Relaxed structures from a DFT study of these cases:
- a 2-atom Rh cluster on α-cristobalite SiO2(101) with 4.9 Si-CH3 per nm²
- a single Rh adatom on α-cristobalite SiO2(101) with 4.9 Si-CH3 per nm²
- a 3-atom Rh cluster on α-cristobalite SiO2(101) with 4.9 Si-CH3 per nm²
- a 4-atom Rh cluster on α-cristobalite SiO2(101) with 4.9 Si-CH3 per nm²
- a 5-atom Rh cluster on α-cristobalite SiO2(101) with 4.9 Si-CH3 per nm²
- a 6-atom Rh cluster on α-cristobalite SiO2(101) with 4.9 Si-CH3 per nm²

They can include metastable forms and reference structures, such as a clean host or a free molecule. Learned potentials proposed many of the starting structures, and made any amorphous part.

A slab (C8H32O56Rh4Si32), relaxed in r2SCAN+rVV10 with the first 40 atoms held:
132
Lattice="12.8567 0 0 -2.0524 12.6918 0 0 0 27.8" pbc="T T F"
H 7.08 2.814 2
H 3.353 5.987 2
H -0.375 9.16 2
H 8.755 12.333 2
H 1.73 0.184 2.474
H 10.859 3.357 2.474
H 7.132 6.53 2.474
H 3.405 9.703 2.474
O 5.86 1.102 3.332
O 2.133 4.275 3.332
O 11.262 7.448 3.332
O 7.535 10.621 3.332
Si 6.589 2.542 3.355
Si 2.862 5.715 3.355
Si -0.866 8.888 3.355
Si 8.264 12.061 3.355
Si 2.254 0.294 3.843
O 9.266 0.518 3.774
Si 11.383 3.467 3.843
O 5.539 3.691 3.774
Si 7.656 6.64 3.843
O 1.812 6.864 3.774
Si 3.929 9.813 3.843
O 10.942 10.037 3.774
O 0 2.816 3.898
O 9.129 5.989 3.898
O 5.402 9.162 3.898
O 1.675 12.335 3.898
Si 5.232 0.017 4.345
O 2.383 1.84 4.29
Si 1.505 3.19 4.345
O 11.512 5.013 4.29
Si 10.634 6.363 4.345
O 7.785 8.186 4.29
Si 6.907 9.536 4.345
O 4.058 11.359 4.29
O 7.806 2.577 4.414
O 4.078 5.75 4.414
O 0.351 8.923 4.414
O 9.48 12.096 4.414
Si 9.103 1.719 4.846
Si 5.375 4.893 4.842
Si 1.649 8.066 4.844
Si 10.777 11.238 4.843
O 10.408 2.672 4.866
O 6.681 5.846 4.865
O 2.953 9.02 4.865
O -0.774 12.189 4.866
O 5.264 0.632 5.84
O 1.567 3.848 5.823
O 10.675 6.969 5.844
O 6.944 10.166 5.832
O 8.904 1.129 6.339
O 5.166 4.296 6.323
O 1.44 7.474 6.328
O 10.562 10.638 6.326
Si 4.748 0.379 7.346
O 0.286 2.122 7.264
Si 1.024 3.558 7.312
Si 10.143 6.732 7.349
O 5.622 8.463 7.328
Si 6.399 9.875 7.319
O 9.365 5.319 7.41
O 1.958 11.639 7.417
O 5.38 11.055 7.749
O 11.039 0.639 7.836
Si 9.572 1.298 7.8
O 3.72 1.543 7.775
O 7.271 3.773 7.838
Si 5.811 4.46 7.794
O -0.021 4.702 7.761
O 3.542 6.934 7.845
Si 2.082 7.621 7.802
O 9.148 7.935 7.752
O -0.175 10.122 7.824
Si -1.63 10.818 7.784
O 9.687 2.845 8.242
O 5.972 6.016 8.212
O 2.235 9.172 8.241
O -1.461 12.373 8.179
Si 12.547 1.029 8.304
Si 5.036 7.339 8.343
O 5.995 0.441 8.384
O 2.223 3.576 8.4
Si 8.752 4.172 8.379
O 11.361 6.75 8.415
O 7.604 9.887 8.386
Si 1.309 10.503 8.377
O 4.834 3.724 8.846
O 1.111 6.868 8.847
Si 5.221 12.243 8.833
O 8.607 0.507 8.858
Si 3.542 2.743 8.859
Si -0.186 5.894 8.857
Si 8.935 9.103 8.869
O 10.248 10.091 8.861
C -0.234 1.665 10.03
C 8.667 4.695 10.144
C 4.998 7.931 10.092
C 1.194 11.048 10.135
H 0.424 2.518 10.193
H 7.854 5.409 10.286
H 4.092 8.518 10.261
H 5.852 8.561 10.348
H 0.356 11.738 10.256
H 11.601 1.93 10.374
H 9.589 5.165 10.488
H 4.264 10.777 10.51
H 2.095 11.552 10.486
H 0.167 0.804 10.645
C 3.362 2.109 10.577
C -0.374 5.26 10.575
H 7.923 7.735 10.611
C 8.823 8.353 10.552
C 4.963 11.618 10.551
H 2.557 1.381 10.671
H 11.726 4.479 10.651
H 9.69 7.711 10.728
H 8.472 3.829 10.781
H 4.976 7.086 10.783
H 1.009 10.19 10.786
H 4.292 1.627 10.889
H 0.574 4.846 10.925
Rh 7.346 12.254 10.955
Rh 9.3 10.701 11.065
H 5.83 11.143 11.12
H 4.519 12.376 11.202
H 3.164 2.927 11.272
H -0.649 6.072 11.253
H 8.706 9.006 11.49
Rh 11.552 0.337 11.797
Rh 8.189 11.472 13.083

A slab (C8H32O56Rh4Si32), relaxed in r2SCAN+rVV10 with the first 40 atoms held:
132
Lattice="12.8567 0 0 -2.0524 12.6918 0 0 0 27.8" pbc="T T F"
H 7.08 2.814 2
H 3.353 5.987 2
H -0.375 9.16 2
H 8.755 12.333 2
H 1.73 0.184 2.474
H 10.859 3.357 2.474
H 7.132 6.53 2.474
H 3.405 9.703 2.474
O 5.86 1.102 3.332
O 2.133 4.275 3.332
O 11.262 7.448 3.332
O 7.535 10.621 3.332
Si 6.589 2.542 3.355
Si 2.862 5.715 3.355
Si -0.866 8.888 3.355
Si 8.264 12.061 3.355
Si 2.254 0.294 3.843
O 9.266 0.518 3.774
Si 11.383 3.467 3.843
O 5.539 3.691 3.774
Si 7.656 6.64 3.843
O 1.812 6.864 3.774
Si 3.929 9.813 3.843
O 10.942 10.037 3.774
O 0 2.816 3.898
O 9.129 5.989 3.898
O 5.402 9.162 3.898
O 1.675 12.335 3.898
Si 5.232 0.017 4.345
O 2.383 1.84 4.29
Si 1.505 3.19 4.345
O 11.512 5.013 4.29
Si 10.634 6.363 4.345
O 7.785 8.186 4.29
Si 6.907 9.536 4.345
O 4.058 11.359 4.29
O 7.806 2.577 4.414
O 4.078 5.75 4.414
O 0.351 8.923 4.414
O 9.48 12.096 4.414
Si 9.103 1.719 4.844
Si 5.375 4.892 4.843
Si 1.648 8.065 4.846
Si 10.777 11.239 4.842
O 10.408 2.674 4.865
O 6.681 5.843 4.866
O 2.953 9.018 4.866
O -0.774 12.192 4.865
O 5.273 0.622 5.844
O 1.542 3.82 5.832
O 10.666 6.978 5.84
O 6.969 10.195 5.822
O 8.894 1.127 6.328
O 5.16 4.293 6.326
O 1.448 7.475 6.339
O 10.567 10.642 6.323
Si 4.741 0.387 7.349
O 0.22 2.117 7.327
Si 0.997 3.529 7.319
Si 10.15 6.726 7.347
O 5.688 8.468 7.262
Si 6.425 9.904 7.311
O 9.411 5.295 7.417
O 1.91 11.665 7.41
O 3.746 1.591 7.75
O -0.022 4.709 7.748
O 10.996 0.588 7.843
Si 9.536 1.275 7.802
O 7.279 3.778 7.826
Si 5.824 4.474 7.786
O 3.584 6.985 7.834
Si 2.117 7.644 7.8
O 9.122 7.89 7.773
O -0.184 10.119 7.837
Si -1.644 10.806 7.794
O 5.38 11.049 7.761
O 9.69 2.827 8.239
O 5.993 6.029 8.181
O 2.232 9.191 8.24
O -1.483 12.362 8.212
Si 12.49 0.993 8.342
Si 5.091 7.377 8.303
O 5.959 0.405 8.415
O 2.201 3.541 8.388
Si 8.764 4.157 8.377
O 11.397 6.787 8.384
O 7.625 9.922 8.399
Si 1.297 10.518 8.379
O 8.566 0.522 8.846
Si -0.181 5.898 8.832
O 10.235 10.07 8.846
Si 3.534 2.757 8.869
O 4.844 3.746 8.862
O 1.154 6.852 8.857
Si 8.943 9.089 8.859
Si 5.215 12.24 8.857
C 5.164 8.017 10.028
C 12.448 1.586 10.09
C 8.652 4.701 10.135
C 1.212 11.039 10.144
H 5.842 8.855 10.19
H 11.552 2.19 10.251
H 7.812 5.389 10.259
H 0.396 11.749 10.289
H 0.456 2.199 10.355
H 4.15 8.307 10.364
H 11.713 4.439 10.517
H 9.552 5.208 10.486
H 2.133 11.512 10.488
H 2.527 1.383 10.608
C 3.424 2.004 10.55
C -0.435 5.272 10.551
H 5.55 7.148 10.646
C 8.763 8.453 10.575
C 5.029 11.607 10.575
H 4.293 1.365 10.727
H 7.96 7.722 10.667
H 4.27 10.828 10.653
H 12.404 0.741 10.78
H 8.47 3.843 10.787
H 1.022 10.171 10.781
H 9.693 7.974 10.889
H 5.976 11.189 10.925
Rh 1.951 5.907 10.957
Rh 3.903 4.356 11.072
H 0.434 4.786 11.106
H -0.862 6.034 11.209
H 8.56 9.269 11.272
H 4.757 12.419 11.254
H 3.304 2.657 11.488
Rh 4.104 6.682 11.801
Rh 2.79 5.131 13.088

A slab (C8H32O56Rh4Si32, net moment 2 μB), relaxed in r2SCAN+rVV10 with the first 40 atoms held:
132
Lattice="12.8567 0 0 -2.0524 12.6918 0 0 0 27.8" pbc="T T F"
H 7.08 2.814 2
H 3.353 5.987 2
H -0.375 9.16 2
H 8.755 12.333 2
H 1.73 0.184 2.474
H 10.859 3.357 2.474
H 7.132 6.53 2.474
H 3.405 9.703 2.474
O 5.86 1.102 3.332
O 2.133 4.275 3.332
O 11.262 7.448 3.332
O 7.535 10.621 3.332
Si 6.589 2.542 3.355
Si 2.862 5.715 3.355
Si -0.866 8.888 3.355
Si 8.264 12.061 3.355
Si 2.254 0.294 3.843
O 9.266 0.518 3.774
Si 11.383 3.467 3.843
O 5.539 3.691 3.774
Si 7.656 6.64 3.843
O 1.812 6.864 3.774
Si 3.929 9.813 3.843
O 10.942 10.037 3.774
O 0 2.816 3.898
O 9.129 5.989 3.898
O 5.402 9.162 3.898
O 1.675 12.335 3.898
Si 5.232 0.017 4.345
O 2.383 1.84 4.29
Si 1.505 3.19 4.345
O 11.512 5.013 4.29
Si 10.634 6.363 4.345
O 7.785 8.186 4.29
Si 6.907 9.536 4.345
O 4.058 11.359 4.29
O 7.806 2.577 4.414
O 4.078 5.75 4.414
O 0.351 8.923 4.414
O 9.48 12.096 4.414
Si 9.105 1.722 4.842
Si 5.375 4.892 4.845
Si 1.649 8.066 4.848
Si 10.776 11.243 4.829
O 10.41 2.674 4.866
O 6.681 5.846 4.863
O 2.953 9.02 4.864
O -0.775 12.192 4.87
O 5.257 0.608 5.846
O 1.537 3.794 5.839
O 10.684 6.993 5.835
O 6.976 10.164 5.834
O 8.925 1.135 6.335
O 5.174 4.3 6.329
O 1.452 7.488 6.341
O 10.528 10.651 6.308
Si 10.187 6.717 7.343
Si 6.476 9.906 7.345
Si 4.806 0.44 7.39
Si 1.14 3.591 7.388
O 9.461 5.28 7.386
O 5.72 8.488 7.394
O 0.44 2.141 7.573
O -0.108 10.138 7.641
O 2.043 11.695 7.585
Si -1.593 10.744 7.729
O 11.118 0.672 7.758
Si 9.624 1.294 7.781
O 3.795 1.636 7.752
O 7.324 3.784 7.78
Si 5.856 4.47 7.782
O 0.052 4.721 7.785
O 3.591 6.984 7.812
Si 2.12 7.648 7.806
O 9.135 7.859 7.786
O 5.447 11.072 7.772
O 6.024 6.029 8.188
O -1.43 12.301 8.216
O 6.145 0.545 8.321
O 9.736 2.836 8.254
O 2.419 3.742 8.346
Si 8.796 4.162 8.349
Si 5.082 7.344 8.35
O 2.26 9.199 8.254
Si 12.577 0.972 8.396
O 11.419 6.78 8.39
O 7.714 9.952 8.395
Si 1.299 10.508 8.392
O 10.348 9.995 8.822
Si 5.315 12.292 8.831
O 8.729 0.49 8.859
O 4.939 3.755 8.897
Si -0.134 5.924 8.858
O 1.165 6.894 8.871
Si 9.003 9.073 8.856
Si 3.607 2.748 8.958
C 8.648 4.726 10.101
C 4.986 7.882 10.111
C 0.865 10.894 10.146
C 12.385 1.295 10.225
H 7.841 5.458 10.181
H 4.228 8.661 10.216
Rh -0.537 12.485 10.35
H -0.362 2.361 10.431
H 11.373 0.996 10.518
H 9.558 5.189 10.483
H 5.929 8.282 10.485
H 0.187 10.116 10.537
C 5.058 11.675 10.548
H 11.647 4.549 10.586
C -0.384 5.263 10.559
C 8.835 8.476 10.588
H 4.154 11.067 10.632
Rh 5.282 1.901 10.654
H 4.693 7.043 10.747
H 8.026 7.756 10.707
H 8.4 3.883 10.752
H 5.908 11.055 10.848
Rh 3.939 0.039 10.919
H 0.519 4.745 10.892
H 9.765 7.988 10.891
H 1.741 10.734 10.854
Rh 2.771 2.135 10.952
H 0.142 0.791 11.053
H -0.596 6.057 11.278
H 8.659 9.309 11.271
H 4.968 12.495 11.27
H 4.318 4.366 11.514
H 2.557 4.513 11.53
C 3.399 3.86 11.816
H -0.113 12.541 11.845
H 3.403 3.698 12.899

A slab (C8H32O56Rh4Si32), relaxed in PBEsol with the first 40 atoms held:
132
Lattice="12.8567 0 0 -2.0524 12.6918 0 0 0 27.8" pbc="T T F"
H 7.08 2.814 2
H 3.353 5.987 2
H -0.375 9.16 2
H 8.755 12.333 2
H 1.73 0.184 2.474
H 10.859 3.357 2.474
H 7.132 6.53 2.474
H 3.405 9.703 2.474
O 5.86 1.102 3.332
O 2.133 4.275 3.332
O 11.262 7.448 3.332
O 7.535 10.621 3.332
Si 6.589 2.542 3.355
Si 2.862 5.715 3.355
Si -0.866 8.888 3.355
Si 8.264 12.061 3.355
Si 2.254 0.294 3.843
O 9.266 0.518 3.774
Si 11.383 3.467 3.843
O 5.539 3.691 3.774
Si 7.656 6.64 3.843
O 1.812 6.864 3.774
Si 3.929 9.813 3.843
O 10.942 10.037 3.774
O 0 2.816 3.898
O 9.129 5.989 3.898
O 5.402 9.162 3.898
O 1.675 12.335 3.898
Si 5.232 0.017 4.345
O 2.383 1.84 4.29
Si 1.505 3.19 4.345
O 11.512 5.013 4.29
Si 10.634 6.363 4.345
O 7.785 8.186 4.29
Si 6.907 9.536 4.345
O 4.058 11.359 4.29
O 7.806 2.577 4.414
O 4.078 5.75 4.414
O 0.351 8.923 4.414
O 9.48 12.096 4.414
Si 9.105 1.718 4.858
O 10.414 2.673 4.883
Si 5.378 4.893 4.855
O 6.687 5.848 4.881
Si 1.651 8.065 4.855
O 2.959 9.021 4.882
Si 10.78 11.236 4.857
O -0.768 12.191 4.882
O 1.569 3.84 5.836
O 6.937 10.164 5.841
O 5.266 0.622 5.855
O 10.674 6.965 5.856
O 5.167 4.303 6.348
O 1.434 7.476 6.348
O 8.896 1.137 6.361
O 10.569 10.641 6.352
O 0.287 2.123 7.313
Si 1.031 3.56 7.338
O 5.605 8.456 7.347
Si 6.389 9.868 7.334
Si 4.757 0.376 7.373
O 9.362 5.32 7.441
Si 10.149 6.734 7.374
O 1.953 11.637 7.455
O 11.043 0.631 7.85
Si 9.578 1.306 7.824
O 3.726 1.548 7.8
Si 5.812 4.465 7.827
O -0.018 4.713 7.778
Si 2.08 7.621 7.829
O 9.156 7.946 7.78
Si -1.629 10.829 7.823
O 5.367 11.052 7.77
O 7.273 3.766 7.877
O 3.537 6.912 7.871
O -0.178 10.113 7.886
O -1.444 12.383 8.229
O 9.698 2.85 8.291
O 5.982 6.021 8.265
O 2.252 9.172 8.28
O 6.004 0.443 8.422
Si 12.542 1.034 8.361
O 2.229 3.59 8.435
Si 8.753 4.18 8.429
Si 5.025 7.34 8.385
O 7.592 9.886 8.41
Si 1.314 10.502 8.433
O 11.363 6.759 8.453
O 8.621 0.507 8.9
Si 3.546 2.742 8.899
O 4.841 3.73 8.894
Si -0.183 5.893 8.895
O 1.115 6.877 8.894
Si 8.926 9.108 8.911
O 10.236 10.116 8.916
Si 5.229 12.23 8.877
C 12.579 1.632 10.102
C 4.969 7.938 10.133
C 8.675 4.711 10.194
C 1.239 11.03 10.2
H 0.377 2.49 10.309
H 7.888 5.47 10.323
H 4.085 8.581 10.268
H 0.442 11.777 10.339
H 11.527 1.877 10.429
H 5.859 8.52 10.415
H 9.625 5.14 10.543
H 2.185 11.471 10.547
C 3.353 2.116 10.622
C -0.367 5.255 10.616
C 8.812 8.408 10.617
H 4.381 10.726 10.594
C 5.01 11.633 10.613
H 0.121 0.727 10.698
H 2.518 1.407 10.717
H 11.712 4.483 10.696
H 7.897 7.8 10.705
H 8.432 3.85 10.837
H 4.873 7.087 10.825
H 9.681 7.762 10.823
H 1.006 10.167 10.842
H 4.276 1.606 10.939
Rh 7.283 12.239 10.928
H 0.585 4.817 10.954
Rh 9.234 10.697 11.047
H 4.488 12.381 11.233
H 3.176 2.952 11.318
H -0.618 6.078 11.303
H 5.891 11.207 11.287
H 8.677 9.098 11.572
Rh 11.494 0.334 11.763
Rh 8.14 11.471 13.061

A slab (C8H32O56Rh4Si32), relaxed in rev-vdW-DF2 with the first 40 atoms held:
132
Lattice="12.8567 0 0 -2.0524 12.6918 0 0 0 27.8" pbc="T T F"
H 7.08 2.814 2
H 3.353 5.987 2
H -0.375 9.16 2
H 8.755 12.333 2
H 1.73 0.184 2.474
H 10.859 3.357 2.474
H 7.132 6.53 2.474
H 3.405 9.703 2.474
O 5.86 1.102 3.332
O 2.133 4.275 3.332
O 11.262 7.448 3.332
O 7.535 10.621 3.332
Si 6.589 2.542 3.355
Si 2.862 5.715 3.355
Si -0.866 8.888 3.355
Si 8.264 12.061 3.355
Si 2.254 0.294 3.843
O 9.266 0.518 3.774
Si 11.383 3.467 3.843
O 5.539 3.691 3.774
Si 7.656 6.64 3.843
O 1.812 6.864 3.774
Si 3.929 9.813 3.843
O 10.942 10.037 3.774
O 0 2.816 3.898
O 9.129 5.989 3.898
O 5.402 9.162 3.898
O 1.675 12.335 3.898
Si 5.232 0.017 4.345
O 2.383 1.84 4.29
Si 1.505 3.19 4.345
O 11.512 5.013 4.29
Si 10.634 6.363 4.345
O 7.785 8.186 4.29
Si 6.907 9.536 4.345
O 4.058 11.359 4.29
O 7.806 2.577 4.414
O 4.078 5.75 4.414
O 0.351 8.923 4.414
O 9.48 12.096 4.414
Si 9.104 1.715 4.865
O 10.415 2.673 4.893
Si 5.376 4.89 4.86
O 6.688 5.846 4.891
Si 1.65 8.062 4.861
O 2.96 9.021 4.892
Si 10.778 11.234 4.862
O -0.766 12.19 4.892
O 1.569 3.854 5.835
O 6.946 10.169 5.845
O 5.266 0.636 5.853
O 10.677 6.972 5.857
O 5.154 4.28 6.346
O 8.894 1.113 6.363
O 1.427 7.457 6.35
O 10.551 10.627 6.352
O 0.283 2.113 7.285
Si 1.017 3.562 7.333
Si 6.391 9.876 7.34
Si 4.742 0.382 7.368
O 9.364 5.309 7.44
Si 10.137 6.736 7.37
O 5.62 8.451 7.353
O 1.954 11.63 7.443
Si 9.582 1.277 7.829
O 3.694 1.545 7.792
Si 5.82 4.439 7.821
O -0.047 4.706 7.781
Si 2.09 7.6 7.828
O 9.123 7.941 7.763
O -0.171 10.079 7.849
Si -1.624 10.803 7.817
O 5.353 11.056 7.764
O 11.048 0.591 7.857
O 7.28 3.727 7.853
O 3.549 6.887 7.858
O 6.008 6.001 8.245
O -1.425 12.362 8.22
Si 12.556 1.015 8.342
O 9.724 2.83 8.277
O 2.271 9.159 8.27
O 5.985 0.461 8.426
O 2.211 3.594 8.444
Si 8.759 4.151 8.417
Si 5.041 7.317 8.377
O 7.589 9.907 8.433
Si 1.317 10.482 8.414
O 11.351 6.774 8.458
O 8.615 0.497 8.91
Si 3.532 2.74 8.902
O 4.84 3.718 8.896
Si -0.197 5.894 8.9
O 1.118 6.863 8.898
Si 8.923 9.099 8.909
O 10.248 10.089 8.916
Si 5.21 12.239 8.874
C -0.243 1.654 10.078
C 4.973 7.889 10.141
H 0.443 2.495 10.242
C 8.646 4.65 10.197
C 1.189 11.004 10.188
H 7.835 5.379 10.337
H 4.083 8.518 10.292
H 0.359 11.716 10.314
H 11.592 1.952 10.407
H 5.855 8.474 10.44
C 3.357 2.098 10.627
H 9.576 5.096 10.574
C -0.386 5.259 10.628
C 8.815 8.333 10.595
H 4.264 10.75 10.564
H 2.104 11.478 10.565
C 4.955 11.608 10.6
H 0.14 0.778 10.702
H 2.556 1.354 10.722
H 11.704 4.478 10.708
H 7.914 7.705 10.654
H 8.42 3.765 10.812
H 4.888 7.022 10.814
H 9.695 7.694 10.768
H 0.972 10.127 10.817
H 4.301 1.628 10.941
H 0.568 4.838 10.977
Rh 7.331 12.252 11.026
Rh 9.287 10.694 11.14
H 5.835 11.133 11.176
H 3.146 2.921 11.326
H -0.655 6.082 11.308
H 4.499 12.368 11.254
H 8.69 8.987 11.543
Rh 11.55 0.337 11.884
Rh 8.18 11.461 13.175

A slab (C8H32O56Rh5Si32, net moment 5 μB), relaxed in r2SCAN+rVV10 with the first 40 atoms held:
133
Lattice="12.8567 0 0 -2.0524 12.6918 0 0 0 27.8" pbc="T T F"
H 7.08 2.814 2
H 3.353 5.987 2
H -0.375 9.16 2
H 8.755 12.333 2
H 1.73 0.184 2.474
H 10.859 3.357 2.474
H 7.132 6.53 2.474
H 3.405 9.703 2.474
O 5.86 1.102 3.332
O 2.133 4.275 3.332
O 11.262 7.448 3.332
O 7.535 10.621 3.332
Si 6.589 2.542 3.355
Si 2.862 5.715 3.355
Si -0.866 8.888 3.355
Si 8.264 12.061 3.355
Si 2.254 0.294 3.843
O 9.266 0.518 3.774
Si 11.383 3.467 3.843
O 5.539 3.691 3.774
Si 7.656 6.64 3.843
O 1.812 6.864 3.774
Si 3.929 9.813 3.843
O 10.942 10.037 3.774
O 0 2.816 3.898
O 9.129 5.989 3.898
O 5.402 9.162 3.898
O 1.675 12.335 3.898
Si 5.232 0.017 4.345
O 2.383 1.84 4.29
Si 1.505 3.19 4.345
O 11.512 5.013 4.29
Si 10.634 6.363 4.345
O 7.785 8.186 4.29
Si 6.907 9.536 4.345
O 4.058 11.359 4.29
O 7.806 2.577 4.414
O 4.078 5.75 4.414
O 0.351 8.923 4.414
O 9.48 12.096 4.414
Si 9.103 1.719 4.841
Si 5.375 4.892 4.848
Si 1.648 8.066 4.841
Si 10.778 11.239 4.843
O 10.409 2.67 4.866
O 6.68 5.846 4.866
O 2.954 9.018 4.864
O -0.774 12.193 4.865
O 5.283 0.634 5.84
O 1.527 3.803 5.84
O 10.693 7.027 5.822
O 6.949 10.139 5.844
O 8.888 1.121 6.324
O 5.181 4.302 6.342
O 1.434 7.468 6.32
O 10.566 10.649 6.327
Si 4.722 0.365 7.327
Si 1.012 3.565 7.348
O 9.404 5.304 7.251
Si 10.146 6.738 7.311
Si 6.41 9.905 7.345
O 1.887 11.65 7.344
O 0.27 2.136 7.443
O 5.63 8.495 7.419
O 3.708 1.558 7.726
O 5.41 11.115 7.723
O 10.997 0.607 7.837
Si 9.549 1.31 7.783
Si 5.839 4.475 7.808
O -0.011 4.736 7.767
O 3.535 6.948 7.836
Si 2.077 7.641 7.79
O 9.101 7.881 7.77
O -0.19 10.114 7.844
Si -1.65 10.802 7.802
O 7.312 3.824 7.858
O 9.718 2.863 8.176
O 5.948 6.021 8.247
O 2.246 9.198 8.197
O -1.498 12.354 8.236
Si 8.827 4.216 8.308
Si 1.302 10.514 8.347
O 5.914 0.372 8.422
Si 12.482 0.989 8.394
O 2.268 3.64 8.371
O 11.34 6.751 8.405
Si 5.012 7.347 8.386
O 7.625 9.935 8.413
O 8.544 0.593 8.848
Si 3.529 2.732 8.829
O 1.094 6.92 8.844
O 10.234 10.052 8.845
O 4.885 3.664 8.862
Si -0.189 5.927 8.861
Si 8.935 9.081 8.86
Si 5.205 12.263 8.856
C 8.968 4.889 10.02
H 9.356 5.905 10.077
C 1.258 11.079 10.103
C 12.36 1.508 10.159
C 4.918 7.86 10.152
H 11.494 2.161 10.299
H 4.125 8.598 10.291
H 0.381 11.707 10.267
H 2.137 11.66 10.389
H 2.516 1.272 10.501
H 0.387 2.038 10.515
C 3.263 2.068 10.523
H 7.955 4.881 10.509
H 5.849 8.293 10.517
C 5.153 11.493 10.533
H 9.691 4.252 10.578
C -0.331 5.288 10.579
C 8.742 8.476 10.588
H 5.985 10.793 10.635
H 11.788 4.494 10.678
H 7.974 7.708 10.689
H 4.223 10.934 10.654
H 12.208 0.634 10.797
Rh 6.086 2.8 10.778
H 4.686 6.992 10.774
H 1.181 10.222 10.775
H 0.636 4.886 10.891
H 4.18 1.634 10.966
H 9.685 8.061 10.951
Rh 7.948 1.177 11.088
H 2.914 2.846 11.205
H 8.479 9.31 11.244
H -0.596 6.088 11.273
H 5.16 12.15 11.459
Rh 8.335 3.496 11.899
Rh 6.089 3.148 13.121
Rh 7.84 1.588 13.422

A slab (C8H32O56Rh5Si32, net moment 1 μB), relaxed in r2SCAN+rVV10 with the first 40 atoms held:
133
Lattice="12.8567 0 0 -2.0524 12.6918 0 0 0 27.8" pbc="T T F"
H 7.08 2.814 2
H 3.353 5.987 2
H -0.375 9.16 2
H 8.755 12.333 2
H 1.73 0.184 2.474
H 10.859 3.357 2.474
H 7.132 6.53 2.474
H 3.405 9.703 2.474
O 5.86 1.102 3.332
O 2.133 4.275 3.332
O 11.262 7.448 3.332
O 7.535 10.621 3.332
Si 6.589 2.542 3.355
Si 2.862 5.715 3.355
Si -0.866 8.888 3.355
Si 8.264 12.061 3.355
Si 2.254 0.294 3.843
O 9.266 0.518 3.774
Si 11.383 3.467 3.843
O 5.539 3.691 3.774
Si 7.656 6.64 3.843
O 1.812 6.864 3.774
Si 3.929 9.813 3.843
O 10.942 10.037 3.774
O 0 2.816 3.898
O 9.129 5.989 3.898
O 5.402 9.162 3.898
O 1.675 12.335 3.898
Si 5.232 0.017 4.345
O 2.383 1.84 4.29
Si 1.505 3.19 4.345
O 11.512 5.013 4.29
Si 10.634 6.363 4.345
O 7.785 8.186 4.29
Si 6.907 9.536 4.345
O 4.058 11.359 4.29
O 7.806 2.577 4.414
O 4.078 5.75 4.414
O 0.351 8.923 4.414
O 9.48 12.096 4.414
Si 9.102 1.719 4.841
Si 5.376 4.893 4.845
Si 1.648 8.066 4.841
Si 10.778 11.238 4.843
O 10.408 2.67 4.865
O 6.68 5.846 4.865
O 2.953 9.019 4.863
O -0.776 12.194 4.864
O 5.268 0.644 5.834
O 1.531 3.809 5.837
O 10.697 7.022 5.822
O 6.94 10.137 5.846
O 8.887 1.118 6.323
O 5.185 4.3 6.337
O 1.442 7.466 6.321
O 10.574 10.646 6.327
Si 4.725 0.359 7.323
Si 1.024 3.561 7.346
O 9.42 5.297 7.265
Si 10.156 6.734 7.312
O 1.895 11.64 7.337
O 0.298 2.125 7.433
O 5.636 8.499 7.439
Si 6.413 9.912 7.356
O 11.019 0.602 7.805
Si 9.563 1.295 7.775
O 3.703 1.537 7.751
O 7.323 3.814 7.843
Si 5.855 4.47 7.797
O -0.01 4.72 7.776
O 3.548 6.942 7.838
Si 2.09 7.632 7.79
O 9.108 7.875 7.765
O -0.18 10.103 7.847
Si -1.64 10.791 7.801
O 5.421 11.119 7.754
O 9.733 2.849 8.173
O 5.967 6.016 8.237
O 2.254 9.188 8.205
O -1.483 12.342 8.239
Si 8.835 4.196 8.3
Si 1.314 10.507 8.344
O 5.928 0.37 8.396
Si 12.498 0.979 8.375
O 2.28 3.639 8.368
O 11.353 6.752 8.403
Si 5.026 7.338 8.39
O 7.64 9.934 8.412
Si 3.539 2.732 8.83
O 4.892 3.665 8.845
O 1.109 6.904 8.843
O 10.246 10.04 8.846
O 8.59 0.569 8.857
Si -0.181 5.922 8.859
Si 8.944 9.072 8.856
Si 5.214 12.284 8.88
C 8.941 4.835 10.03
C 12.36 1.505 10.136
H 9.49 5.769 10.149
C 1.28 11.084 10.099
H 11.559 2.241 10.24
C 4.934 7.82 10.167
H 4.123 8.532 10.33
H 0.374 11.667 10.277
H 7.9 5.015 10.425
H 2.136 11.71 10.359
H 2.63 1.2 10.452
H 0.42 1.948 10.527
C 3.232 2.11 10.542
H 5.858 8.271 10.53
H 9.474 4.073 10.639
C -0.346 5.289 10.579
C 8.752 8.443 10.576
C 5.158 11.513 10.56
H 11.722 4.546 10.677
H 7.995 7.662 10.657
H 6.008 10.833 10.668
H 4.237 10.936 10.672
H 12.101 0.649 10.764
H 4.736 6.928 10.77
H 1.26 10.23 10.78
Rh 5.595 2.755 10.883
H 0.595 4.827 10.887
H 9.7 8.032 10.931
Rh 7.631 1.17 11.007
H 2.672 2.832 11.138
H 4.079 1.73 11.21
H 8.476 9.258 11.249
H -0.558 6.105 11.273
H 5.154 12.153 11.52
Rh 7.785 3.566 11.739
Rh 5.678 4.295 12.9
Rh 6.494 1.977 13.031
